Relaxed point defects in WMg3O6 (R-3)

Each is one defect in a periodic cell, named by the atoms that it adds and removes. Nearby atoms may have rearranged, and its site needn't be the most stable one. Unless it was free, the lattice is the bulk crystal's, which may come from another functional.

One interstitial Cl atom (ClMg24O48W8, charge -1), loosely relaxed in r2SCAN:
81
Lattice="-10.232 0 0 -5.116 -8.8612 0 -5.116 -2.9537 9.2538" pbc="T T T"
Mg -12.839 -7.337 0.227
Mg -10.203 -2.977 0.239
Mg -5.148 -2.943 0.326
Mg -7.773 -7.436 0.354
O -8.594 -9.17 1.026
O -13.865 -5.731 1.028
O -10.968 -7.388 1.13
O -11.182 -4.56 1.126
O -6.084 -4.56 1.149
O -3.307 -2.936 1.134
O -6.068 -1.362 1.146
O -13.715 -8.96 1.173
O -5.876 -7.413 1.179
O -8.674 -5.709 1.165
O -8.367 -2.893 1.155
O -11.141 -1.391 1.169
W -12.848 -4.465 2.041
W -15.367 -8.877 2.11
W -10.175 -8.844 2.071
W -7.72 -4.397 2.119
Mg -10.26 -5.869 2.472
Mg -5.16 -5.887 2.563
Mg -2.571 -1.538 2.591
Mg -7.624 -1.438 2.613
O -9.097 -7.621 2.913
O -12.325 -5.891 3.066
O -9.205 -4.319 3.329
O -6.608 -8.931 3.388
O -11.636 -8.805 3.404
O -14.662 -7.55 3.385
O -6.971 -5.704 3.389
O -4.1 -4.389 3.357
O -12.03 -3.227 3.37
O -6.917 -3.115 3.395
O -9.444 -1.274 3.397
O -4.373 -1.288 3.403
Mg -12.871 -7.423 4.214
Mg -7.596 -7.405 4.246
Mg -10.251 -2.903 4.276
Mg -5.12 -2.947 4.253
Cl -10.49 -6.493 4.666
Mg -10.249 -8.964 5.049
Mg -15.324 -8.862 4.972
Mg -12.841 -4.406 4.951
Mg -7.632 -4.361 4.97
O -11.044 -10.596 5.842
O -16.096 -10.471 5.848
O -13.5 -8.673 5.835
O -8.423 -8.587 5.811
O -16.364 -7.395 5.839
O -13.359 -6.154 5.845
O -5.802 -4.302 5.837
O -13.858 -2.918 5.832
O -11.108 -4.168 5.936
O -8.774 -2.97 5.865
O -8.258 -5.923 6.028
Mg -17.922 -10.28 6.61
O -11.104 -7.905 6.57
Mg -15.252 -5.958 6.621
Mg -12.832 -10.364 6.695
Mg -10.216 -5.864 6.805
W -7.644 -7.322 7.122
W -5.127 -2.989 7.115
W -10.292 -2.946 7.132
W -12.742 -7.468 7.215
O -9.349 -10.438 8.031
O -14.476 -10.471 8.096
O -17.216 -8.868 8.061
O -14.443 -7.27 8.107
O -9.232 -7.171 8.126
O -11.876 -6.011 8.115
O -6.638 -6.047 8.118
O -14.6 -4.442 8.063
O -9.57 -4.425 8.076
O -6.754 -2.893 8.059
O -11.919 -2.766 8.096
O -12.32 -9.012 8.294
Mg -15.376 -8.856 8.926
Mg -10.335 -8.829 8.887
Mg -7.69 -4.498 8.955
Mg -12.772 -4.403 9.011

One interstitial Cl atom (ClMg24O48W8, charge +1), loosely relaxed in r2SCAN:
81
Lattice="-10.232 0 0 -5.116 -8.8612 0 -5.116 -2.9537 9.2538" pbc="T T T"
Mg -7.678 -7.436 0.164
Mg -12.922 -7.306 0.187
Mg -10.153 -2.959 0.218
Mg -5.112 -2.915 0.467
O -8.285 -5.71 1.026
O -13.746 -8.992 1.11
O -5.836 -7.369 1.118
Cl -10.013 -6.491 1.126
O -11.165 -1.345 1.127
O -8.601 -9.019 1.194
O -13.753 -5.739 1.18
O -5.998 -4.541 1.229
O -11.295 -4.236 1.151
O -8.35 -2.908 1.2
O -3.3 -2.885 1.232
O -6.059 -1.329 1.239
O -11.429 -7.6 1.37
W -15.364 -8.848 2.029
W -12.75 -4.429 2.132
W -10.178 -8.845 2.221
W -7.652 -4.364 2.184
Mg -2.554 -1.521 2.632
Mg -7.641 -1.423 2.645
Mg -5.106 -5.851 2.656
O -6.617 -8.865 3.35
O -14.616 -7.56 3.345
O -9.482 -1.278 3.344
O -12.048 -5.72 3.416
O -9.171 -4.451 3.373
O -4.063 -4.38 3.432
O -6.898 -3.11 3.43
O -4.397 -1.318 3.393
O -9.478 -7.62 3.549
O -6.926 -5.723 3.454
O -12.039 -3.118 3.488
O -11.716 -8.902 3.553
Mg -10.242 -5.907 4.11
Mg -12.843 -7.391 4.203
Mg -10.202 -2.903 4.191
Mg -7.611 -7.427 4.264
Mg -5.104 -2.959 4.302
Mg -15.343 -8.864 4.773
Mg -12.838 -4.39 4.949
Mg -10.267 -8.893 5.039
Mg -7.621 -4.449 4.998
O -11.262 -7.269 5.796
O -13.514 -6.079 5.832
O -8.509 -6.109 5.796
O -10.909 -4.335 5.771
O -8.745 -2.989 5.773
O -10.955 -10.533 5.873
O -16.028 -10.393 5.949
O -13.68 -8.676 5.95
O -8.436 -8.675 5.856
O -5.873 -4.247 5.879
O -13.853 -2.974 5.89
O -16.34 -7.512 5.95
Mg -12.773 -10.362 6.539
Mg -17.92 -10.356 6.592
Mg -15.343 -5.895 6.593
Mg -10.226 -5.909 6.856
W -7.743 -7.39 7.137
W -12.753 -7.317 7.115
W -10.2 -3.028 7.085
W -5.113 -2.966 7.152
Mg -15.335 -8.872 7.449
O -14.325 -10.555 7.966
O -12.027 -8.836 7.96
O -14.397 -7.186 8.04
O -6.781 -6.018 7.985
O -11.845 -2.853 7.991
O -9.326 -10.436 8.082
O -17.263 -8.876 8.053
O -9.32 -7.24 8.126
O -11.849 -6.016 8.13
O -14.621 -4.441 8.091
O -9.523 -4.446 8.111
O -6.756 -2.852 8.081
Mg -12.752 -4.384 9.049
Mg -10.284 -8.819 9.051
Mg -7.667 -4.486 9.052

One interstitial Cl atom (ClMg24O48W8, charge +3), loosely relaxed in r2SCAN:
81
Lattice="-10.232 0 0 -5.116 -8.8612 0 -5.116 -2.9537 9.2538" pbc="T T T"
Mg -7.634 -7.51 0.127
Mg -12.804 -7.335 0.195
Mg -10.193 -2.914 0.185
Mg -5.16 -2.95 0.424
O -13.693 -8.977 1.117
O -10.844 -7.446 1.072
O -5.826 -7.366 1.11
Cl -10.092 -6.01 1.13
O -11.37 -4.152 1.135
O -11.181 -1.328 1.113
O -8.602 -8.993 1.205
O -8.483 -6.047 1.186
O -13.725 -5.779 1.184
O -6.093 -4.612 1.211
O -8.387 -3.013 1.186
O -6.079 -1.296 1.232
O -3.366 -2.878 1.26
W -15.359 -8.842 2.015
W -12.82 -4.42 2.164
W -10.11 -9.01 2.312
W -7.605 -4.294 2.312
Mg -5.119 -5.903 2.626
Mg -2.467 -1.543 2.618
Mg -7.684 -1.352 2.59
O -6.603 -8.85 3.33
O -14.601 -7.58 3.333
O -9.496 -1.297 3.319
O -11.702 -8.81 3.432
O -9.483 -7.586 3.43
O -12.039 -5.73 3.375
O -9.158 -4.459 3.405
O -4.101 -4.411 3.421
O -6.877 -3.035 3.41
O -6.929 -5.706 3.463
O -12.062 -3.144 3.515
O -4.31 -1.373 3.47
Mg -12.858 -7.361 4.242
Mg -10.255 -5.919 4.177
Mg -10.222 -2.9 4.226
Mg -7.626 -7.438 4.258
Mg -5.079 -3.005 4.375
Mg -15.343 -8.869 4.757
Mg -12.813 -4.398 4.988
Mg -10.277 -8.854 5.122
Mg -7.666 -4.484 5.135
O -8.434 -8.679 5.834
O -11.27 -7.255 5.778
O -13.514 -6.079 5.842
O -8.558 -6.142 5.773
O -10.903 -4.331 5.784
O -8.753 -2.978 5.8
O -10.959 -10.53 5.857
O -16.024 -10.393 5.949
O -13.672 -8.673 5.94
O -16.349 -7.516 5.942
O -5.877 -4.239 5.859
O -13.859 -2.994 5.899
Mg -12.775 -10.359 6.547
Mg -17.922 -10.363 6.573
Mg -15.354 -5.889 6.565
Mg -10.24 -5.909 6.873
W -7.748 -7.403 7.142
W -12.77 -7.32 7.138
W -10.201 -3.017 7.115
W -5.109 -2.96 7.168
Mg -15.344 -8.868 7.375
O -14.355 -10.528 8.014
O -12.042 -8.842 7.978
O -6.801 -6.005 7.952
O -11.856 -2.838 8.007
O -9.312 -10.452 8.081
O -17.259 -8.873 8.057
O -9.323 -7.252 8.134
O -14.401 -7.199 8.053
O -11.853 -6.024 8.145
O -14.636 -4.449 8.086
O -9.541 -4.447 8.127
O -6.77 -2.873 8.057
Mg -10.257 -8.856 9.028
Mg -7.699 -4.511 9.038
Mg -12.776 -4.39 8.994

One interstitial Cl atom (ClMg24O48W8, charge +5), loosely relaxed in r2SCAN:
81
Lattice="-10.232 0 0 -5.116 -8.8612 0 -5.116 -2.9537 9.2538" pbc="T T T"
Mg -12.724 -7.37 0.168
Mg -5.134 -2.978 0.168
Mg -10.242 -2.887 0.168
Mg -7.662 -7.365 0.426
O -13.558 -9.167 1.056
O -13.693 -5.803 1.128
O -11.117 -4.51 1.126
O -3.291 -2.924 1.125
O -8.272 -2.713 1.057
O -6.272 -1.36 1.057
O -8.65 -9.004 1.248
O -10.944 -7.378 1.207
O -5.748 -7.404 1.246
O -8.586 -5.688 1.248
O -6.029 -4.515 1.207
O -11.125 -1.343 1.208
Cl -7.662 -1.46 1.65
W -12.777 -4.411 2.022
W -15.561 -8.893 2.346
W -10.152 -8.622 2.346
W -7.503 -4.58 2.348
Mg -4.948 -5.973 2.597
Mg -10.222 -5.712 2.598
Mg -2.696 -1.549 2.599
O -12.033 -5.696 3.328
O -4.028 -4.414 3.329
O -12.038 -3.126 3.329
O -6.761 -8.864 3.435
O -11.717 -8.829 3.436
O -14.547 -7.641 3.426
O -9.412 -7.396 3.438
O -6.813 -5.837 3.436
O -9.095 -4.327 3.425
O -6.899 -3.121 3.44
O -9.483 -1.285 3.438
O -4.458 -1.267 3.424
Mg -12.735 -7.282 4.286
Mg -5.051 -3.013 4.287
Mg -10.312 -2.939 4.287
Mg -7.661 -1.458 4.36
Mg -7.662 -7.366 4.46
Mg -12.776 -4.412 4.765
Mg -10.216 -8.903 5.178
Mg -15.283 -8.809 5.178
Mg -7.716 -4.383 5.18
O -11.11 -10.545 5.824
O -13.412 -8.761 5.821
O -11.284 -7.39 5.849
O -8.692 -2.787 5.822
O -16.061 -10.486 5.851
O -8.426 -8.645 5.88
O -16.404 -7.389 5.88
O -8.386 -6.063 5.881
O -13.448 -5.969 5.943
O -11.088 -4.212 5.941
O -5.872 -4.217 5.85
O -13.793 -3.053 5.942
Mg -17.9 -10.303 6.567
Mg -15.348 -5.903 6.568
Mg -10.201 -5.893 6.568
Mg -12.777 -10.319 6.952
W -12.72 -7.415 7.165
W -7.66 -7.366 7.208
W -5.174 -2.961 7.165
W -10.205 -2.861 7.165
Mg -12.777 -4.411 7.368
O -9.311 -10.468 8.045
O -14.383 -7.242 8.043
O -11.793 -6.055 8.04
O -14.692 -4.441 8.042
O -9.521 -4.384 8.047
O -11.845 -2.737 8.04
O -17.173 -8.848 8.092
O -9.305 -7.247 8.089
O -6.738 -5.999 8.09
O -14.402 -10.432 8.176
O -12.063 -8.852 8.177
O -6.748 -2.807 8.177
Mg -10.186 -8.882 9.01
Mg -15.316 -8.794 9.01
Mg -7.711 -4.419 9.011

One interstitial Cl atom (ClMg24O48W8, atomic moments summing to 0.9 μB), loosely relaxed in r2SCAN:
81
Lattice="-10.232 0 0 -5.116 -8.8612 0 -5.116 -2.9537 9.2538" pbc="T T T"
Mg -12.838 -7.35 0.23
Mg -7.739 -7.431 0.302
Mg -10.231 -2.96 0.26
Mg -5.136 -2.937 0.344
O -8.593 -9.136 1.049
O -10.976 -7.391 1.121
O -13.828 -5.743 1.069
O -8.652 -5.728 1.129
O -11.175 -4.565 1.128
O -3.289 -2.928 1.142
O -6.075 -1.359 1.141
O -13.718 -8.973 1.163
O -5.859 -7.398 1.16
O -6.077 -4.563 1.154
O -8.386 -2.92 1.16
O -11.156 -1.374 1.162
W -15.372 -8.87 2.101
W -10.183 -8.844 2.065
W -12.832 -4.447 2.052
W -7.716 -4.419 2.118
Mg -10.264 -5.887 2.48
Mg -5.149 -5.889 2.573
Mg -7.642 -1.452 2.603
Mg -2.569 -1.518 2.597
O -9.167 -7.58 2.963
O -12.238 -5.838 3.135
O -6.611 -8.905 3.38
O -11.651 -8.821 3.387
O -14.656 -7.55 3.377
O -6.96 -5.715 3.382
O -9.214 -4.404 3.36
O -4.082 -4.402 3.363
O -12.025 -3.199 3.369
O -6.937 -3.128 3.385
O -9.459 -1.276 3.389
O -4.377 -1.299 3.391
Mg -12.878 -7.426 4.18
Mg -7.608 -7.401 4.243
Mg -5.131 -2.973 4.247
Mg -10.233 -2.922 4.263
Cl -10.562 -6.644 4.805
Mg -12.818 -4.383 4.945
Mg -10.207 -9.047 5.014
Mg -15.338 -8.862 4.958
Mg -7.65 -4.374 4.968
O -11.046 -10.605 5.832
O -16.094 -10.473 5.85
O -13.511 -8.642 5.835
O -8.417 -8.602 5.818
O -16.368 -7.398 5.848
O -5.823 -4.285 5.829
O -13.861 -2.919 5.834
O -13.375 -6.133 5.852
O -11.069 -4.187 5.928
O -8.77 -2.962 5.853
O -8.277 -5.942 6.018
O -11.088 -7.903 6.499
Mg -17.917 -10.29 6.618
Mg -15.313 -5.921 6.609
Mg -12.829 -10.349 6.653
Mg -10.182 -5.822 6.854
W -7.649 -7.335 7.126
W -5.127 -2.98 7.118
W -10.28 -2.927 7.123
W -12.849 -7.41 7.219
O -9.342 -10.441 8.036
O -14.435 -10.446 8.077
O -17.223 -8.873 8.067
O -14.464 -7.277 8.114
O -9.241 -7.175 8.142
O -11.888 -6.024 8.096
O -6.646 -6.047 8.114
O -14.613 -4.455 8.052
O -9.562 -4.398 8.101
O -6.752 -2.861 8.066
O -11.907 -2.769 8.087
O -12.233 -8.937 8.203
Mg -10.285 -8.829 8.935
Mg -15.401 -8.886 8.952
Mg -7.683 -4.477 8.96
Mg -12.781 -4.399 9.008

One interstitial Cl atom (ClMg24O48W8, charge +2, atomic moments summing to 0.9 μB), loosely relaxed in r2SCAN:
81
Lattice="-10.232 0 0 -5.116 -8.8612 0 -5.116 -2.9537 9.2538" pbc="T T T"
Mg -7.653 -7.438 0.154
Mg -12.863 -7.33 0.191
Mg -10.174 -2.94 0.213
Mg -5.112 -2.943 0.424
O -8.275 -5.727 1.011
O -13.714 -8.982 1.132
O -5.825 -7.361 1.117
Cl -10.045 -6.251 1.102
O -11.316 -4.225 1.139
O -11.181 -1.326 1.125
O -8.653 -8.945 1.201
O -11.186 -7.554 1.237
O -13.735 -5.759 1.181
O -6.008 -4.549 1.234
O -8.365 -2.925 1.206
O -3.309 -2.872 1.246
O -6.08 -1.354 1.244
W -15.361 -8.837 2.032
W -12.779 -4.433 2.152
W -7.633 -4.336 2.228
W -10.176 -8.994 2.293
Mg -5.118 -5.874 2.642
Mg -2.498 -1.536 2.634
Mg -7.692 -1.422 2.629
O -6.617 -8.852 3.342
O -14.612 -7.566 3.349
O -9.506 -1.287 3.344
O -12.038 -5.732 3.391
O -9.167 -4.459 3.373
O -4.07 -4.4 3.427
O -6.891 -3.087 3.431
O -4.342 -1.377 3.447
O -11.725 -8.889 3.508
O -9.5 -7.607 3.455
O -6.93 -5.716 3.455
O -12.039 -3.138 3.499
Mg -10.243 -5.918 4.147
Mg -12.853 -7.377 4.225
Mg -7.637 -7.429 4.242
Mg -10.204 -2.914 4.208
Mg -5.103 -3.001 4.348
Mg -15.352 -8.865 4.782
Mg -7.635 -4.462 5.041
Mg -12.82 -4.392 4.975
Mg -10.277 -8.875 5.092
O -8.439 -8.672 5.829
O -11.265 -7.259 5.773
O -13.513 -6.081 5.826
O -8.538 -6.122 5.77
O -10.908 -4.335 5.775
O -8.751 -2.988 5.786
O -10.959 -10.535 5.868
O -13.677 -8.677 5.949
O -16.346 -7.503 5.948
O -5.876 -4.246 5.877
O -13.856 -2.986 5.897
O -16.03 -10.393 5.962
Mg -12.777 -10.366 6.544
Mg -17.928 -10.352 6.581
Mg -15.341 -5.891 6.583
Mg -10.233 -5.909 6.857
W -7.737 -7.39 7.127
W -12.761 -7.321 7.12
W -10.208 -3.023 7.099
W -5.111 -2.962 7.166
Mg -15.34 -8.872 7.461
O -14.338 -10.55 7.997
O -17.275 -8.878 8.044
O -12.015 -8.835 7.952
O -14.398 -7.183 8.041
O -6.797 -6.008 7.972
O -11.856 -2.864 7.998
O -9.317 -10.445 8.085
O -9.321 -7.24 8.119
O -11.85 -6.023 8.129
O -14.633 -4.443 8.098
O -9.533 -4.449 8.122
O -6.763 -2.851 8.08
Mg -10.258 -8.829 9.039
Mg -7.679 -4.478 9.036
Mg -12.77 -4.403 9.03

One interstitial Cl atom (ClMg24O48W8, charge +4, atomic moments summing to 0.9 μB), loosely relaxed in r2SCAN:
81
Lattice="-10.232 0 0 -5.116 -8.8612 0 -5.116 -2.9537 9.2538" pbc="T T T"
Mg -12.836 -7.398 0.29
Mg -7.638 -7.388 0.298
Mg -5.094 -2.99 0.323
Mg -10.261 -2.913 0.305
O -10.941 -7.422 1.132
O -8.625 -5.772 1.142
O -11.199 -4.558 1.107
O -6.041 -4.579 1.145
O -3.276 -2.874 1.146
O -6.079 -1.419 1.14
O -13.711 -9.046 1.174
O -8.64 -8.905 1.246
O -5.793 -7.359 1.163
O -13.752 -5.753 1.151
O -8.428 -3.013 1.233
O -11.212 -1.321 1.169
W -10.336 -8.968 2.051
W -15.361 -8.856 2.121
W -7.594 -4.482 2.086
W -12.847 -4.356 2.062
Mg -10.307 -5.903 2.287
Mg -5.085 -5.932 2.626
Mg -7.749 -1.515 2.633
Mg -2.558 -1.446 2.626
O -12.158 -5.829 3.251
O -4.086 -4.379 3.345
O -6.609 -8.856 3.4
O -11.712 -8.841 3.359
O -14.612 -7.583 3.399
O -6.958 -5.737 3.382
O -12.042 -3.186 3.368
O -6.99 -3.176 3.398
O -9.515 -1.305 3.407
O -4.381 -1.226 3.388
O -9.493 -7.35 3.549
O -9.311 -4.546 3.502
Mg -12.847 -7.433 4.236
Mg -7.567 -7.404 4.317
Mg -10.269 -2.918 4.261
Mg -5.139 -2.936 4.287
Cl -10.23 -5.944 4.633
Mg -12.875 -4.412 4.934
Mg -15.319 -8.892 4.959
Mg -10.172 -8.926 4.973
Mg -7.624 -4.385 4.994
O -11.098 -7.243 5.69
O -10.958 -4.482 5.707
O -10.94 -10.513 5.84
O -13.448 -8.63 5.84
O -5.858 -4.232 5.847
O -13.851 -2.968 5.849
O -16.079 -10.602 5.852
O -8.413 -8.637 5.881
O -16.368 -7.447 5.909
O -13.494 -6.085 5.87
O -8.743 -2.976 5.888
O -8.297 -5.991 6.001
Mg -17.899 -10.381 6.623
Mg -12.707 -10.303 6.611
Mg -15.386 -5.88 6.612
Mg -10.139 -5.895 6.978
W -5.101 -2.963 7.128
W -7.612 -7.47 7.191
W -12.896 -7.332 7.181
W -10.124 -2.853 7.19
O -12.022 -8.794 7.994
O -11.818 -2.912 8.003
O -9.25 -10.499 8.079
O -14.38 -10.396 8.098
O -17.184 -8.95 8.106
O -14.436 -7.251 8.111
O -9.263 -7.263 8.14
O -11.837 -6.052 8.093
O -6.71 -6.068 8.096
O -14.67 -4.466 8.08
O -9.516 -4.389 8.127
O -6.748 -2.77 8.075
Mg -10.203 -8.905 8.95
Mg -15.373 -8.847 8.945
Mg -12.825 -4.43 8.951
Mg -7.626 -4.42 8.962
